Relaxed crystal structures

Y3O (P6322), relaxed in r2SCAN:
{"group": "P6_322", "cell": {"a": 6.138, "c": 5.734}, "sites": [["Y", "6g", 0.3501, 0, 0], ["O", "2c", "1/3", "2/3", 0.25]]}

Ce3O (P6322), relaxed in r2SCAN:
{"group": "P6_322", "cell": {"a": 6.358, "c": 5.722}, "sites": [["Ce", "6g", 0.3485, 0, 0], ["O", "2c", "1/3", "2/3", 0.25]]}

Cm3O (P6322), relaxed in r2SCAN:
{"group": "P6_322", "cell": {"a": 6.239, "c": 5.715}, "sites": [["Cm", "6g", 0.3449, 0, 0], ["O", "2c", "1/3", "2/3", 0.25]]}

Cm3O (P-3m1), relaxed in r2SCAN:
{"group": "P-3m1", "cell": {"a": 3.771, "c": 17.774}, "sites": [["Cm", "2d", "1/3", "2/3", 0.0868], ["Cm", "2d", "1/3", "2/3", 0.7316], ["Cm", "2d", "1/3", "2/3", 0.422], ["O", "2d", "1/3", "2/3", 0.9484]]}

Lu3O (P-3m1), relaxed in r2SCAN:
{"group": "P-3m1", "cell": {"a": 3.565, "c": 17.3}, "sites": [["Lu", "2d", "1/3", "2/3", 0.0849], ["Lu", "2d", "1/3", "2/3", 0.739], ["Lu", "2d", "1/3", "2/3", 0.4201], ["O", "2d", "1/3", "2/3", 0.948]]}

Ce3O (P4/nmm), relaxed in r2SCAN:
{"group": "P4/nmm", "origin": 2, "cell": {"a": 3.499, "c": 14.213}, "sites": [["Ce", "2c", 0.25, 0.25, 0.0912], ["Ce", "2c", 0.25, 0.25, 0.7362], ["Ce", "2c", 0.25, 0.25, 0.4243], ["O", "2c", 0.25, 0.25, 0.9164]]}

Ce3O (P4/nmm), relaxed in PBEsol:
{"group": "P4/nmm", "origin": 2, "cell": {"a": 3.421, "c": 13.815}, "sites": [["Ce", "2c", 0.25, 0.25, 0.0909], ["Ce", "2c", 0.25, 0.25, 0.7358], ["Ce", "2c", 0.25, 0.25, 0.4229], ["O", "2c", 0.25, 0.25, 0.9142]]}

Sc3O (P-3m1), relaxed in r2SCAN:
{"group": "P-3m1", "cell": {"a": 3.385, "c": 16.375}, "sites": [["Sc", "2d", "1/3", "2/3", 0.0862], ["Sc", "2d", "1/3", "2/3", 0.7414], ["Sc", "2d", "1/3", "2/3", 0.4181], ["O", "2d", "1/3", "2/3", 0.9438]]}

Sc3O (R-3m), relaxed in r2SCAN:
{"group": "R-3m", "cell": {"a": 3.387, "c": 49.19}, "sites": [["Sc", "6c", "-1/3", "1/3", 0.6953], ["Sc", "6c", "-1/3", "1/3", 0.0861], ["Sc", "6c", "1/3", "-1/3", 0.8061], ["O", "6c", 0, 0, 0.6854]]}

Sc3O (R-3m), relaxed in r2SCAN:
{"group": "R-3m", "cell": {"a": 3.308, "c": 96.641}, "sites": [["Sc", "6c", 0, 0, 0.6819], ["Sc", "6c", 0, 0, 0.3781], ["Sc", "6c", 0, 0, 0.7383], ["Sc", "6c", 0, 0, 0.4333], ["Sc", "6c", 0, 0, 0.1249], ["Sc", "6c", 0, 0, 0.8199], ["O", "6c", 0, 0, 0.343], ["O", "6c", 0, 0, 0.7791]]}

Sc3O (P-3m1), relaxed in r2SCAN:
{"group": "P-3m1", "cell": {"a": 3.285, "c": 32.434}, "sites": [["Sc", "2d", "1/3", "2/3", 0.0458], ["Sc", "2d", "1/3", "2/3", 0.8694], ["Sc", "2d", "1/3", "2/3", 0.2117], ["Sc", "2d", "1/3", "2/3", 0.7049], ["Sc", "2d", "1/3", "2/3", 0.3768], ["Sc", "2d", "1/3", "2/3", 0.541], ["O", "2d", "1/3", "2/3", 0.9735], ["O", "2c", 0, 0, 0.0895]]}

Sc3O (P-3m1), relaxed in SCAN:
{"group": "P-3m1", "cell": {"a": 3.286, "c": 32.351}, "sites": [["Sc", "2d", "1/3", "2/3", 0.0452], ["Sc", "2d", "1/3", "2/3", 0.8699], ["Sc", "2d", "1/3", "2/3", 0.2109], ["Sc", "2d", "1/3", "2/3", 0.7072], ["Sc", "2d", "1/3", "2/3", 0.3761], ["Sc", "2d", "1/3", "2/3", 0.5422], ["O", "2d", "1/3", "2/3", 0.9739], ["O", "2c", 0, 0, 0.0889]]}

Sc3O (P-3m1), relaxed in SCAN:
{"group": "P-3m1", "cell": {"a": 3.26, "c": 48.18}, "sites": [["Sc", "2d", "1/3", "2/3", 0.031], ["Sc", "2d", "1/3", "2/3", 0.9118], ["Sc", "2d", "1/3", "2/3", 0.1425], ["Sc", "2d", "1/3", "2/3", 0.802], ["Sc", "2d", "1/3", "2/3", 0.2531], ["Sc", "2d", "1/3", "2/3", 0.6921], ["Sc", "2d", "1/3", "2/3", 0.3641], ["Sc", "2d", "1/3", "2/3", 0.584], ["Sc", "2d", "1/3", "2/3", 0.4721], ["O", "2d", "1/3", "2/3", 0.9821], ["O", "2c", 0, 0, 0.0605], ["O", "2c", 0, 0, 0.3898]]}

Sc3O (P63/mcm), relaxed in r2SCAN:
{"group": "P6_3/mcm", "cell": {"a": 5.641, "c": 5.319}, "sites": [["Sc", "6g", 0.3161, 0, 0.25], ["O", "2b", 0, 0, 0]]}
